Relaxed crystal structures

CuGeAsSe (Pmn21), relaxed in r2SCAN:
{"group": "Pmn2_1", "cell": {"a": 3.924, "b": 6.835, "c": 6.489}, "sites": [["Cu", "2a", 0, 0.0773, 0], ["Se", "2a", 0, 0.0805, 0.3686], ["Ge", "2a", 0, 0.4116, 0.4765], ["As", "2a", 0, 0.3946, 0.8613]]}

Cu2ZnGeTe3S (P1), relaxed in r2SCAN:
{"group": "P1", "cell": {"a": 5.851, "b": 5.846, "c": 7.156, "alpha": 65.54, "beta": 65.69, "gamma": 90.38}, "sites": [["Cu", "1a", 0.0125, 0.0125, 0.025], ["Cu", "1a", 0.7912, 0.2353, 0.4784], ["Zn", "1a", 0.237, 0.7802, 0.4869], ["Ge", "1a", 0.478, 0.4778, 0.0113], ["Te", "1a", 0.6264, 0.6137, 0.2602], ["Te", "1a", 0.3766, 0.8901, 0.7505], ["Te", "1a", 0.8766, 0.361, 0.7514], ["S", "1a", 0.1273, 0.1307, 0.2479]]}
